Relaxed structures: amorphous SiO2/HfO2 with an oxide layer of 75% B and 25% V

Each slab has the added oxide between SiO2 below and HfO2 above. Learned potentials melted, quenched and relaxed it. DFT then relaxed only its middle, for up to 12 steps.

A slab (B6Hf24O110Si24V2), relaxed in r2SCAN:
166
Lattice="10.5 0 0 0 10.5 0 0 0 29" pbc="T T F"
O 7.487 4.775 5.192
O 4.785 4.361 5.301
O 6.222 2.207 5.464
O 9.976 4.324 5.625
O 2.153 3.563 5.661
O 9.567 6.902 5.657
Si 6.265 3.812 5.75
O 1.538 8.068 5.877
O 0.274 1.742 5.951
Si 8.825 5.439 5.955
O 9.984 9.557 6.046
O 6.051 10.086 6.024
O 8.296 1.01 6.118
Si 0.625 3.317 6.195
Si 3.409 4.463 6.184
O 2.889 5.972 6.206
O 4.306 8.141 6.281
Si 6.728 1.001 6.448
Si 10.488 8.053 6.395
Si 9.77 0.587 6.539
Si 2.859 7.511 6.646
Si 5.507 8.925 7.027
O 6.395 3.799 7.371
O 8.242 5.737 7.441
O 6.797 7.999 7.465
O 0.604 3.731 7.75
O 3.838 4.085 7.718
O 0.049 7.833 8.047
O 9.853 0.628 8.146
O 6.477 1.127 8.076
O 2.609 7.785 8.229
Si 7.15 6.618 8.258
O 4.895 9.647 8.346
Si 5.287 4.387 8.38
O 5.663 5.964 8.446
Si 1.267 8.19 9.078
Si 5.768 0.197 9.165
Si 0.629 3.417 9.341
Si 0.109 0.505 9.548
O 1.138 9.76 9.497
O 0.961 1.867 9.707
O 7.853 6.989 9.674
O 5.478 3.733 9.845
O 9.685 3.774 10.035
O 6.979 10.004 9.989
O 4.87 1.166 10.082
O 1.767 4.301 10.081
O 1.21 7.396 10.484
O 9.445 0.387 10.683
Si 5.65 2.423 10.776
O 7.191 1.91 10.932
Si 7.865 0.416 11.023
Si 7.934 6.876 11.279
Si 9.376 4.223 11.573
O 8.169 5.306 11.609
Si 1.819 4.525 11.698
Si 1.985 7.369 11.924
O 6.615 7.619 11.887
O 3.152 8.504 11.908
O 2.636 5.876 12.036
O 9.141 7.654 12.102
O 4.986 2.703 12.217
O 0.28 4.786 12.182
O 3.375 0.631 12.257
O 2.404 3.173 12.368
O 7.591 10.18 12.436
O 8.974 2.967 12.511
Si 3.575 2.149 12.799
Si 6.708 8.894 12.906
Si 3.662 9.674 12.905
O 1.052 7.684 13.217
O 5.227 9.4 13.238
B 8.678 3.018 13.846
V 9.347 7.979 13.869
O 7.637 8.301 14.155
O 2.823 9.673 14.291
O 3.547 2.055 14.404
O 8.722 1.823 14.543
O 8.448 4.201 14.481
O 10.093 9.357 14.457
Hf 1.507 8.543 15.048
O 2.653 4.721 15.115
O 9.816 6.798 15.066
O 5.985 3.26 15.405
B 4.047 1.61 15.594
O 2.676 7.099 15.563
O 4.887 0.533 15.755
B 2.608 5.814 15.904
O 0.048 3.565 16.117
Hf 9.02 5.184 16.095
Hf 9.574 1.756 16.264
O 1.053 1.152 16.446
Hf 2.019 3.428 16.516
O 3.587 2.227 16.709
O 7.395 6.117 16.721
V 6.44 3.062 16.904
B 5.343 0.376 17.047
O 1.401 9.294 17.052
O 8.262 3.165 17.192
O 2.299 5.449 17.237
B 1.461 0.148 17.299
O 8.944 0.377 17.54
O 5.973 1.494 17.64
B 7.147 6.9 17.822
O 5.256 9.758 17.754
O 5.612 4.057 18.006
O 9.523 5.198 18.101
O 5.934 7.117 18.385
O 1.962 0.42 18.544
O 8.234 7.509 18.486
O 1.872 3.454 18.552
O 3.245 7.323 19.153
Hf 2.246 5.591 19.263
Hf 8.985 3.538 19.359
O 0.728 7.164 19.444
Hf 5.428 8.718 19.42
Hf 1.944 8.856 19.399
Hf 8.858 0.345 19.464
O 10.261 1.944 19.546
Hf 5.442 2.879 19.647
O 7.503 2.113 19.68
Hf 9.366 6.487 19.675
Hf 1.921 2.027 19.827
O 3.886 1.818 19.856
O 7.163 9.784 20.009
O 3.809 4.585 20.082
O 0.188 4.74 20.141
O 7.687 4.907 20.059
O 3.715 9.637 20.1
O 0.12 9.825 20.055
O 2.025 3.268 21.67
O 5.527 3.265 21.669
O 9.022 3.267 21.668
O 2.029 8.518 21.674
O 5.523 8.517 21.668
O 9.024 8.516 21.671
O 2.025 0.546 21.866
O 5.523 0.545 21.867
O 9.024 0.543 21.865
O 2.026 5.796 21.865
O 5.525 5.794 21.863
O 9.025 5.795 21.865
Hf 0.274 4.683 22.152
Hf 3.775 4.682 22.151
Hf 7.274 4.682 22.151
Hf 0.275 9.933 22.155
Hf 3.774 9.931 22.156
Hf 7.273 9.932 22.153
Hf 2.025 2.019 23.255
Hf 5.524 2.019 23.256
Hf 9.023 2.02 23.253
Hf 2.027 7.267 23.257
Hf 5.525 7.268 23.253
Hf 9.025 7.268 23.256
O 0.272 3.315 23.626
O 3.776 3.314 23.627
O 7.275 3.316 23.629
O 0.274 8.564 23.631
O 3.778 8.563 23.633
O 7.272 8.565 23.628
O 0.274 0.874 23.68
O 3.773 0.872 23.682
O 7.275 0.873 23.677
O 0.276 6.123 23.679
O 3.776 6.121 23.678
O 7.275 6.123 23.677

A slab (B6Hf24O110Si24V2), relaxed in r2SCAN:
166
Lattice="10.5 0 0 0 10.5 0 0 0 29" pbc="T T F"
O 8.751 1.072 5.248
O 0.899 1.515 5.365
O 9.747 3.645 5.456
O 7.981 8.925 5.526
O 6.188 0.344 5.726
O 9.071 6.394 5.732
O 3.649 1.097 5.78
Si 9.928 2.061 5.836
Si 7.746 10.481 5.965
O 7.373 4.471 6.104
Si 8.949 4.845 6.237
Si 2.13 1.106 6.363
Si 8.864 7.868 6.407
O 10.311 8.581 6.486
Si 5.07 1.144 6.578
O 5.533 2.681 6.745
O 1.906 10.106 6.94
Si 6.373 3.944 7.255
O 9.815 1.931 7.465
O 2.064 2.247 7.497
O 8.029 0.079 7.571
O 5.334 5.141 7.596
Si 0.784 9.171 7.623
O 9.45 4.824 7.794
O 8.181 7.773 7.892
O 4.922 0.519 8.078
O 1.421 7.861 8.309
Si 9.256 0.728 8.404
O 7.304 3.575 8.549
O 10.433 10.126 8.635
O 3.167 4.187 8.745
Si 4.35 5.271 8.864
O 3.718 6.763 8.944
Si 2.384 2.801 8.96
Si 8.514 4.528 9.096
Si 7.724 7.419 9.374
Si 4.563 0.848 9.578
O 7.793 5.856 9.608
Si 2.307 7.32 9.584
O 6.172 7.834 9.597
O 0.973 2.883 9.693
O 8.721 1.221 9.844
O 3.224 1.7 9.79
O 4.416 9.853 10.127
O 5.743 1.629 10.314
O 5.119 4.971 10.28
O 9.341 4.051 10.381
O 1.651 6.068 10.397
O 8.681 8.152 10.464
Si 5.501 8.803 10.69
O 2.394 8.441 10.783
Si 0.147 3.318 10.99
O 6.735 9.67 11.257
Si 8.783 1.262 11.471
B 3.32 8.807 11.731
Si 8.156 9.034 11.713
O 4.537 8.097 11.787
Si 5.832 1.827 11.918
O 10.06 2.134 11.912
Si 4.964 4.752 11.885
Si 1.897 5.508 11.915
O 1.169 4.073 11.958
O 9.124 10.282 12.034
O 7.436 1.845 12.184
O 5.012 3.168 12.27
O 3.478 5.336 12.276
O 5.049 0.647 12.707
O 6.287 5.281 12.689
O 3.073 9.789 12.665
O 1.054 6.386 12.974
O 7.866 8.247 13.055
B 3.879 0.22 13.282
B 6.807 4.789 13.889
O 8.14 4.407 13.994
Si 0.365 6.165 14.431
O 3.549 0.744 14.504
O 10.371 4.635 14.736
O 9.601 7.103 14.726
B 9.167 3.97 14.814
Hf 8.247 8.453 14.937
O 5.998 4.712 14.969
O 7.69 0.135 15.124
O 0.854 0.916 15.097
O 1.551 6.647 15.416
V 2.42 1.459 15.674
O 9.084 2.881 15.7
O 6.744 7.571 15.806
O 2.414 3.111 15.856
Hf 9.652 0.866 16.028
O 5.787 2.122 16.055
V 6.6 0.708 16.386
O 9.509 9.331 16.382
Hf 5.81 4.077 16.814
B 6.803 6.8 16.912
O 5.526 10.027 16.86
Si 1.627 6.813 17
O 2.634 1.11 17.312
O 5.735 6.094 17.417
O 7.852 1.183 17.591
O 2.665 5.752 17.596
O 7.971 6.705 17.639
O 1.775 8.328 17.588
O 10.495 1.37 17.722
O 0.136 6.528 17.692
O 7.473 4.015 17.855
O 4.274 3.838 17.989
Hf 2.411 3.234 18.128
O 0.541 3.98 18.061
Hf 9.253 3.137 18.236
Hf 9.411 8.183 18.203
O 7.548 9.066 18.444
O 3.863 7.936 18.665
Hf 5.525 9.04 18.749
B 2.471 8.329 18.898
Hf 4.038 5.812 19.306
Hf 0.964 0.48 19.443
O 9.754 9.805 19.398
Hf 7.931 0.279 19.543
Hf 0.587 5.571 19.512
Hf 7.393 5.673 19.476
O 2.285 9.609 19.496
O 5.919 0.2 19.63
O 9.208 4.612 19.65
O 2.095 2.071 19.779
O 2.42 4.615 19.783
O 2.02 7.224 19.825
O 9.155 1.936 19.86
O 5.721 4.786 19.855
O 9.35 7.148 19.905
O 6.016 7.377 19.875
O 0.56 0.828 21.532
O 4.062 0.823 21.53
O 7.566 0.822 21.531
O 0.568 6.079 21.538
O 4.06 6.071 21.535
O 7.561 6.073 21.533
O 4.063 3.349 21.727
O 7.565 3.349 21.726
O 0.563 3.356 21.724
O 0.565 8.605 21.726
O 4.063 8.598 21.729
O 7.565 8.599 21.727
Hf 2.311 2.238 22.013
Hf 5.813 2.236 22.014
Hf 9.315 2.237 22.016
Hf 2.313 7.486 22.021
Hf 5.813 7.485 22.018
Hf 9.315 7.488 22.017
Hf 0.564 4.822 23.118
Hf 4.062 4.821 23.118
Hf 7.564 4.82 23.116
Hf 0.564 10.074 23.116
Hf 4.064 10.072 23.115
Hf 7.565 10.072 23.116
O 2.312 0.867 23.485
O 5.813 0.864 23.487
O 9.312 0.865 23.491
O 2.311 3.672 23.542
O 5.814 3.672 23.541
O 9.315 3.673 23.544
O 2.314 6.115 23.497
O 5.812 6.114 23.491
O 9.311 6.114 23.488
O 2.314 8.926 23.545
O 5.814 8.924 23.541
O 9.315 8.923 23.544

A slab (B6Hf24O110Si24V2), relaxed in r2SCAN:
166
Lattice="10.5 0 0 0 10.5 0 0 0 30" pbc="T T F"
O 8.5 3.417 5.427
O 6.526 1.433 5.945
Si 7.221 2.867 6.346
O 3.839 0.305 6.515
O 5.876 3.805 6.559
Si 9.366 3.855 6.816
Si 5.399 0.698 6.912
O 0.466 3.497 7.036
O 9.153 5.465 6.969
O 6.089 9.77 7.179
O 1.533 9.385 7.366
Si 2.679 0.043 7.663
O 8.234 2.994 7.699
O 3.312 3.668 7.66
O 7.688 7.738 7.757
O 1.906 1.447 7.895
Si 4.943 3.433 7.87
Si 1.785 3.06 7.961
O 5.182 1.82 8.102
Si 8.811 6.591 8.09
O 10.291 7.312 8.282
Si 6.584 8.789 8.347
Si 1.046 8.331 8.545
O 5.672 4.279 9.05
O 2.461 7.602 8.988
O 5.242 8.067 8.969
O 3.459 9.999 9.009
O 8.081 5.749 9.287
O 7.314 9.8 9.396
O 1.367 3.552 9.458
Si 3.756 8.474 9.54
O 0.505 9.265 9.759
Si 6.837 4.936 9.995
O 3.215 4.88 10.658
Si 1.791 4.136 10.876
O 7.632 3.921 11.003
O 5.783 5.722 11.006
Si 7.47 10.158 10.961
O 6.922 1.192 11.129
O 3.939 8.39 11.142
O 9.934 7.437 11.17
Si 10.363 8.994 11.244
O 9.029 9.934 11.41
O 0.638 5.107 11.468
O 5.067 3.247 11.567
Si 4.551 4.791 11.579
O 4.304 0.837 11.683
O 1.961 2.814 11.779
O 6.47 9.204 11.813
Si 5.609 1.773 11.894
Si 10.188 6.203 12.179
Si 5.026 8.706 12.332
Si 7.951 4.308 12.552
O 8.715 5.709 12.555
O 0.902 9.055 12.555
B 3.761 0.377 12.872
O 3.96 5.236 13.025
Si 1.711 2.164 13.216
O 8.985 3.262 13.209
O 0.272 1.392 13.269
O 5.267 7.427 13.261
O 6.613 4.391 13.448
O 4.258 9.72 13.355
O 5.949 1.64 13.488
O 2.807 1.042 13.556
O 0.328 6.738 13.563
Si 1.232 8.049 13.838
Si 9.482 1.975 14.019
Si 4.106 6.557 13.979
O 2.742 7.462 14.028
O 8.188 0.995 14.116
O 1.723 3.424 14.222
B 6.988 1.642 14.356
Hf 6.073 4.483 15.32
O 4.746 5.96 15.338
O 0.761 8.743 15.279
O 10.058 2.372 15.52
O 6.877 2.451 15.462
B 2.122 3.647 15.507
O 7.901 5.108 15.772
O 1.981 4.898 16.033
O 8.095 7.79 15.957
O 2.628 2.6 16.229
O 5.921 0.104 16.54
O 4.882 3.341 16.628
V 8.564 6.449 16.643
O 10.462 6.632 16.707
O 4.419 8.736 16.738
Si 0.664 8.121 16.78
B 5.606 9.427 17.114
V 9.971 2.408 17.245
B 3.595 2.868 17.233
O 2.264 7.686 17.152
Hf 6.19 1.882 17.381
O 8.387 2.214 17.511
B 3.356 8.553 17.524
Hf 1.75 5.539 17.864
O 0.208 1.083 18.038
O 4.035 1.636 18.002
O 0.156 3.877 18.084
O 7.618 6.257 18.078
O 0.096 8.801 18.144
O 6.374 8.936 18.127
O 3.08 3.897 18.176
O 6.606 3.594 18.735
O 3.267 9.168 18.764
O 0.027 6.163 19.242
O 3.251 6.169 19.194
O 6.787 0.933 19.274
Hf 3.469 0.864 19.806
Hf 6.908 6.132 19.907
Hf 0.053 0.971 20.04
O 1.984 2.211 20.048
Hf 10.308 8.041 20.045
Hf 6.844 9.36 19.967
Hf 3.496 4.037 20.139
Hf 10.267 4.303 20.09
O 9.21 2.484 20.192
O 8.223 7.702 20.206
Hf 6.87 2.632 20.319
O 5.572 7.592 20.271
Hf 3.47 7.849 20.324
O 4.747 2.345 20.448
O 9.006 10.16 20.497
O 1.622 10.31 20.631
O 1.652 4.733 20.692
O 5.277 4.953 20.685
O 8.455 4.975 20.686
O 1.582 7.622 20.74
O 4.975 10.111 20.666
O 3.403 3.639 22.283
O 6.9 3.643 22.286
O 10.406 3.647 22.282
O 3.405 8.891 22.274
O 6.904 8.895 22.279
O 10.404 8.896 22.283
O 3.406 0.918 22.477
O 6.906 0.922 22.472
O 10.406 0.923 22.469
O 3.404 6.165 22.471
O 6.906 6.169 22.473
O 10.403 6.173 22.48
Hf 1.651 5.054 22.765
Hf 5.154 5.05 22.764
Hf 8.655 5.057 22.767
Hf 1.655 10.305 22.761
Hf 5.156 10.304 22.761
Hf 8.656 10.306 22.761
Hf 3.405 2.388 23.867
Hf 6.906 2.388 23.867
Hf 10.406 2.39 23.863
Hf 3.405 7.638 23.858
Hf 6.905 7.641 23.862
Hf 10.405 7.643 23.868
O 1.651 3.682 24.239
O 5.15 3.683 24.243
O 8.657 3.682 24.237
O 1.657 8.934 24.234
O 5.154 8.933 24.233
O 8.654 8.935 24.235
O 1.653 1.24 24.29
O 5.158 1.241 24.288
O 8.656 1.24 24.289
O 1.657 6.492 24.291
O 5.155 6.492 24.285
O 8.652 6.493 24.296

A slab (B6Hf24O110Si24V2), relaxed in r2SCAN:
166
Lattice="10.5 0 0 0 10.5 0 0 0 29" pbc="T T F"
O 1.021 2.878 5.287
O 8.848 3.365 5.266
O 9.662 0.844 5.417
O 8.934 8.699 5.414
O 3.728 3.622 5.452
O 1.872 5.429 5.473
O 8.555 5.945 5.496
O 6.349 4.383 5.748
O 5.6 1.878 5.755
Si 10.038 2.383 5.806
Si 2.183 3.877 5.882
Si 7.954 4.515 6.013
O 3.03 7.819 6.101
Si 8.817 10.15 6.149
Si 5.149 3.364 6.2
Si 9.135 7.288 6.215
O 4.617 9.996 6.269
O 7.244 10.468 6.265
Si 1.817 6.752 6.428
O 0.26 7.228 6.393
Si 5.798 0.552 6.645
Si 4.233 8.568 6.935
O 5.679 7.827 7.13
O 10.024 2.492 7.434
O 2.139 3.711 7.503
O 8.171 4.303 7.628
O 8.223 7.359 7.574
O 9.385 9.998 7.65
O 4.959 3.397 7.828
O 2.187 6.271 7.94
O 5.723 0.973 8.227
Si 6.803 7.678 8.299
Si 9.48 3.697 8.376
O 3.749 8.803 8.449
O 1.15 9.013 8.447
O 0.044 4.913 8.479
Si 1.66 4.864 8.535
Si 10.202 9.527 8.931
Si 5.13 2.301 8.975
O 6.335 6.395 9.2
O 6.952 8.935 9.268
Si 2.474 8.788 9.408
O 10.46 0.428 9.735
O 3.685 2.118 9.707
O 9.358 2.944 9.815
O 6.125 2.996 10.005
O 2.374 4.476 9.955
O 9.37 8.601 9.957
O 2.36 7.439 10.328
O 2.774 9.955 10.524
Si 10.259 1.775 10.567
Si 2.681 3.009 10.629
Si 7.889 8.948 10.676
O 1.237 2.345 10.84
Si 6.236 6.384 10.812
O 7.559 0.056 10.967
B 6.697 3.568 11.092
O 4.708 6.657 11.326
O 6.672 4.915 11.35
O 7.169 7.594 11.376
Si 3.191 7.026 11.659
Si 7.901 1.215 12.046
O 9.51 1.457 11.983
O 7.305 2.725 11.959
Si 3.307 9.988 12.042
O 3.388 3.057 12.108
O 4.905 10.261 12.278
O 8.865 9.007 12.393
O 3.103 8.449 12.607
O 2.473 6.108 12.75
O 2.545 0.653 12.859
B 9.662 8.222 12.942
O 7.163 0.73 13.427
Si 3.146 2.077 13.387
O 10.49 7.464 13.521
Si 5.608 0.376 13.606
O 4.643 1.682 14.055
O 2.055 2.815 14.326
Hf 1.927 7.325 14.282
O 1.77 9.197 14.86
O 5.592 9.908 14.934
O 0.186 4.071 15.301
B 1.343 3.26 15.403
O 3.646 7.183 15.469
O 7.12 7.24 15.656
O 3.232 0.291 15.889
O 1.42 6.19 15.908
B 2.165 9.974 15.898
Hf 5.36 8.029 16.05
O 9.287 6.532 16.2
O 6.282 2.541 16.436
B 8.249 7.502 16.359
Hf 5.104 0.865 16.514
V 10.347 5.258 16.607
O 1.734 2.997 16.657
O 1.394 9.8 17.058
O 8.397 8.553 17.186
Hf 2.9 6.389 17.369
O 5.284 9.397 17.497
O 9.158 4.282 17.637
O 4.867 6.891 17.655
O 9.053 1.395 17.952
Hf 7.524 2.724 17.953
O 4.007 1.51 18.064
O 3.488 4.589 18.137
O 6.586 0.837 18.15
O 0.729 5.589 18.155
O 2.779 8.069 18.437
Hf 2.431 2.769 18.479
Hf 7.552 9.618 18.709
V 1.867 9.677 18.746
O 1.518 0.991 18.99
O 6.704 5.32 19.016
O 6.829 7.685 19.267
B 7.39 6.435 19.38
O 6.11 2.912 19.457
Hf 4.704 8.261 19.453
O 0.561 9.212 19.503
Hf 10.098 1.318 19.611
O 0.81 3.219 19.612
Hf 9.941 4.658 19.579
Hf 5.103 1.155 19.727
Hf 4.891 4.655 19.658
O 8.804 3.004 20.032
O 8.647 6.29 19.964
O 5.993 9.86 20.039
O 3.453 9.963 19.962
O 3.98 6.442 20.135
O 8.778 10.249 20.081
O 3.663 2.958 20.167
O 10.028 1.236 21.749
O 4.781 1.238 21.768
O 4.779 4.737 21.768
O 10.029 4.731 21.753
O 4.782 8.232 21.767
O 10.029 8.236 21.751
O 7.5 4.733 21.946
O 7.501 8.232 21.943
O 2.253 1.235 21.956
O 7.5 1.232 21.952
O 2.255 4.731 21.958
O 2.256 8.236 21.957
Hf 8.618 2.983 22.231
Hf 8.62 6.482 22.23
Hf 8.617 9.982 22.23
Hf 3.371 2.982 22.254
Hf 3.372 6.484 22.251
Hf 3.37 9.985 22.25
Hf 0.777 1.232 23.339
Hf 6.036 1.231 23.35
Hf 0.781 4.73 23.341
Hf 6.037 4.732 23.347
Hf 0.78 8.233 23.338
Hf 6.038 8.23 23.346
O 4.742 2.986 23.727
O 9.986 2.982 23.706
O 4.741 6.484 23.727
O 9.987 6.483 23.705
O 4.741 9.985 23.722
O 9.985 9.988 23.704
O 1.928 2.98 23.775
O 7.185 2.983 23.764
O 1.927 6.483 23.767
O 7.185 6.482 23.762
O 1.926 9.983 23.771
O 7.184 9.977 23.764

A slab (B6Hf24O110Si24V2), relaxed in r2SCAN:
166
Lattice="10.5 0 0 0 10.5 0 0 0 29" pbc="T T F"
O 0.013 8.662 5.142
O 0.058 4.29 5.15
O 8.322 10.027 5.221
O 9.067 2.102 5.259
O 1.52 6.485 5.393
O 8.272 7.332 5.416
O 6.614 1.457 5.54
O 2.605 4.09 5.515
O 2.578 8.879 5.482
O 8.034 4.657 5.612
Si 9.26 3.594 5.819
Si 9.034 8.709 5.792
Si 8.101 0.973 5.895
Si 1.323 4.971 5.89
Si 1.286 8.006 5.87
O 4.821 10.1 5.905
O 4.25 2.17 5.999
O 4.728 7.453 6.036
O 4.949 4.838 6.338
Si 3.943 8.838 6.332
Si 5.319 1.043 6.395
Si 3.852 3.66 6.428
Si 8.076 6.075 6.419
Si 5.199 6.271 7.042
O 6.773 6.34 7.303
O 9.481 3.463 7.436
O 9.126 8.83 7.416
O 8.233 0.871 7.518
O 1.112 4.947 7.518
O 9.29 6.03 7.501
O 1.049 8.034 7.483
O 3.565 8.89 7.911
O 5.707 0.946 7.986
O 3.523 3.583 7.988
Si 10.117 4.784 8.14
Si 10.39 8.672 8.419
O 4.507 6.543 8.49
Si 7.152 0.854 8.737
O 1.491 1.993 8.764
O 0.374 10.098 9.017
Si 3.838 7.884 9.149
Si 2.755 2.937 9.201
O 7.368 2.153 9.69
O 10.038 4.689 9.718
O 10.058 7.715 9.67
O 7.356 10.065 9.737
Si 0.71 0.974 9.771
O 3.744 2.007 10.1
O 2.601 7.366 10.066
O 4.702 8.83 10.146
O 2.265 4.143 10.163
O 9.87 1.675 10.296
Si 8.437 2.08 10.915
O 1.673 0.746 11.072
Si 9.696 4.682 11.298
Si 9.871 7.649 11.277
Si 7.582 9.86 11.366
Si 3.087 1.461 11.486
O 8.57 3.547 11.595
O 9.243 6.193 11.679
Si 2.418 7.256 11.688
O 8.815 8.829 11.673
Si 4.628 9.296 11.703
Si 2.112 4.233 11.767
O 7.968 0.864 11.904
O 0.867 7.72 11.97
O 4.056 0.298 12.057
O 0.528 4.263 12.128
O 6.215 9.334 12.096
O 2.695 5.708 12.207
O 2.789 2.845 12.369
O 3.567 8.219 12.368
O 5.692 4.013 13.512
O 7.616 2.628 14.238
B 6.232 2.982 14.182
O 5.857 7.266 14.736
O 5.44 2.142 14.945
Hf 5.154 5.372 14.93
O 1.969 1.145 15.048
O 0.027 2.706 15.062
O 9.266 0.415 15.167
O 7.313 9.558 15.201
V 8.755 2.06 15.408
O 4.556 9.411 15.39
O 3.472 6.305 15.498
B 1.157 2.024 15.598
O 6.851 4.898 15.705
V 6.071 8.564 15.824
B 4.662 2.581 15.976
B 8.265 10.261 16.026
Hf 3.173 10.442 16.235
O 4.362 3.867 16.3
O 1.43 5.566 16.37
B 2.61 6.254 16.511
O 7.658 0.988 16.61
O 7.508 7.342 16.651
O 8.764 3.138 16.825
Hf 0.074 4.283 16.785
O 1.661 9.288 16.792
O 4.189 1.644 16.872
O 1.365 2.483 16.919
O 8.827 9.365 17.063
O 9.306 5.698 17.42
B 8.233 8.131 17.43
Hf 7.229 5.234 17.549
O 5.968 9.009 17.59
O 2.859 6.837 17.766
O 6.502 3.319 17.912
O 5.521 6.101 18.002
O 3.7 9.928 18.219
O 9.736 1.122 18.325
Hf 7.793 1.897 18.505
Hf 2.184 8.626 18.545
Hf 4.486 2.909 18.665
O 8.573 7.836 18.735
O 0.231 4.035 18.753
Hf 0.96 2.038 18.871
Hf 9.623 9.712 19.144
O 7.625 0.001 19.336
O 5.711 1.398 19.263
Hf 5.447 9.949 19.274
Hf 9.762 6.124 19.368
O 0.47 7.931 19.435
O 2.907 1.861 19.466
Hf 4.266 5.952 19.451
O 1.092 10.498 19.514
O 2.836 4.566 19.587
O 8.027 4.948 19.698
O 5.279 4.153 19.953
O 3.268 7.619 20.156
O 8.696 2.108 20.614
O 0.907 2.51 20.918
O 4.032 10.207 20.895
O 0.656 5.762 20.992
O 8.944 6.861 21.088
O 9.116 9.692 21.144
O 5.527 6.075 21.205
O 6.432 9.449 21.286
Hf 2.32 0.899 21.486
Hf 2.035 4.244 21.45
Hf 7.019 4.557 21.471
Hf 7.461 0.795 21.553
O 6.324 2.635 21.626
Hf 1.927 7.506 21.708
O 1.469 9.475 21.822
O 3.348 2.795 21.977
Hf 7.598 7.979 22.233
Hf 10.018 2.48 22.396
O 8.652 3.975 22.518
O 2.963 5.701 22.456
Hf 9.807 5.788 22.613
Hf 4.806 9.615 22.689
O 7.529 6.051 22.92
O 3.51 8.028 22.915
Hf 10.191 9.759 22.855
O 0.839 1.03 23.006
O 0.615 4.168 23.039
Hf 4.817 6.288 23.02
O 8.841 0.936 23.062
Hf 4.934 2.385 23.059
O 0.39 7.448 23.099
O 3.612 0.677 23.219
O 6.125 0.696 23.179
O 5.264 4.335 23.534
O 5.895 8.001 23.453
O 8.657 8.736 23.626

A slab (B6Hf24O110Si24V2), relaxed in r2SCAN:
166
Lattice="10.5 0 0 0 10.5 0 0 0 29" pbc="T T F"
O 4.976 3.59 5.294
O 7.311 4.863 5.345
O 5.118 6.359 5.354
O 6.064 8.851 5.406
O 5.819 0.955 5.495
O 8.28 0.032 5.627
O 8.697 2.614 5.6
O 0.345 1.408 5.673
O 3.318 1.573 5.772
Si 5.746 4.946 5.81
Si 4.845 2.131 6.046
O 3.46 8.271 6.009
Si 6.719 10.214 6.031
O 9.864 5.05 6.103
Si 5.002 7.804 6.084
Si 9.296 1.217 6.176
Si 8.514 4.124 6.158
Si 1.825 1.175 6.35
O 1.703 10.051 6.356
O 1.164 7.209 6.561
Si 2.095 8.552 6.836
Si 0.31 5.913 7.135
O 5.679 4.941 7.443
O 1.847 2.175 7.638
O 5.481 2.404 7.556
O 7.958 3.794 7.654
O 5.318 7.782 7.684
O 6.62 9.999 7.668
O 9.252 0.925 7.806
O 1.253 4.799 7.867
Si 6.4 3.652 8.127
O 9.771 6.56 8.16
O 2.117 8.838 8.434
Si 1.799 3.466 8.617
Si 5.643 9.071 8.617
O 8.858 8.914 8.835
O 4.357 10.012 8.935
Si 9.056 0.014 9.112
O 3.202 3.778 9.376
Si 9.577 7.559 9.404
Si 2.924 9.628 9.593
O 6.36 3.515 9.724
O 0.68 3.263 9.812
O 10.369 0.211 10.024
O 7.761 0.439 9.999
O 6.338 8.712 10.029
O 2.214 0.487 10.078
O 0.539 7.823 10.134
O 2.656 6.098 10.416
B 0.976 0.74 10.604
O 8.771 7.07 10.705
Si 3.237 4.636 10.781
O 2.929 8.62 10.868
Si 6.86 9.954 10.93
Si 1.884 7.38 11.002
Si 5.991 3.687 11.285
O 4.759 4.759 11.328
O 5.547 0.224 11.441
Si 0.802 3.164 11.447
O 0.898 1.564 11.699
O 2.188 3.936 11.825
O 7.4 3.949 12.044
O 5.327 2.447 12.102
O 7.76 9.558 12.232
O 10.027 3.728 12.297
Hf 9.795 7.706 12.312
B 5.537 1.161 12.421
O 1.191 7.104 12.426
O 8.61 1.563 12.467
O 10.187 9.647 12.682
Si 8.894 0.049 12.94
Si 8.582 3.167 12.856
O 5.836 0.722 13.694
O 8.705 7.003 13.705
O 8.26 3.278 14.437
O 8.745 0.164 14.59
B 5.492 1.118 14.943
B 8.359 7.101 15.039
O 4.521 1.994 15.189
O 7.492 8.385 15.276
O 7.468 6.056 15.517
O 4.836 6.624 15.642
V 7.73 9.943 15.767
O 9.558 7.225 15.878
O 6.252 0.508 15.981
O 2.651 7.68 15.991
O 10.158 4.445 16.186
O 2.17 1.147 16.325
O 2.593 3.807 16.321
Hf 8.055 3.887 16.315
B 3.656 6.841 16.31
V 3.327 2.315 16.51
Si 6.111 6.045 16.478
O 6.161 4.453 16.733
Si 9.961 5.949 16.741
O 8.327 10.021 17.321
O 3.496 6.257 17.573
O 7.865 2.414 17.677
O 8.693 5.547 17.722
O 0.743 6.189 17.703
O 4.855 1.981 17.791
O 6.112 6.812 17.944
Hf 1.91 7.952 17.855
O 2.97 9.691 17.918
O 0.102 2.378 18.115
Hf 1.264 4.08 18.116
O 0.393 9.375 18.069
Hf 6.579 0.817 18.232
O 2.528 2.461 18.312
Hf 1.479 0.667 18.441
O 5.939 9.293 18.398
B 6.431 7.945 18.87
O 7.823 7.883 19.294
Hf 9.108 2.505 19.516
O 2.76 4.528 19.465
Hf 4.195 5.941 19.468
Hf 9.376 9.377 19.487
O 8.073 0.684 19.61
Hf 4.06 2.57 19.605
O 2.949 7.742 19.6
Hf 4.115 9.521 19.557
Hf 8.873 5.884 19.707
O 0.023 4.367 19.803
O 2.877 0.673 19.926
O 8.016 4.154 19.93
O 0.098 0.627 20.002
O 5.417 0.854 19.974
O 5.243 4.23 19.992
O 5.487 7.684 20.017
O 10.309 7.653 20.025
O 4.202 2.475 21.665
O 9.453 2.471 21.664
O 4.204 5.968 21.66
O 9.452 5.973 21.66
O 4.202 9.484 21.657
O 9.45 9.483 21.656
O 1.477 2.473 21.863
O 6.728 2.47 21.854
O 1.474 5.97 21.857
O 6.726 5.966 21.861
O 1.475 9.474 21.854
O 6.724 9.469 21.857
Hf 0.359 0.723 22.148
Hf 5.609 0.72 22.146
Hf 0.362 7.723 22.144
Hf 5.615 7.718 22.147
Hf 0.361 4.22 22.152
Hf 5.609 4.216 22.151
Hf 8.192 2.467 23.246
Hf 2.947 5.97 23.242
Hf 8.197 5.967 23.245
Hf 2.946 9.475 23.241
Hf 8.197 9.472 23.242
Hf 2.946 2.471 23.251
O 4.235 0.723 23.619
O 9.484 0.72 23.621
O 4.237 4.222 23.623
O 9.485 4.222 23.62
O 4.239 7.724 23.613
O 9.489 7.724 23.613
O 1.793 0.72 23.675
O 7.042 0.72 23.672
O 1.796 4.224 23.677
O 7.045 4.215 23.676
O 1.8 7.723 23.666
O 7.05 7.718 23.672
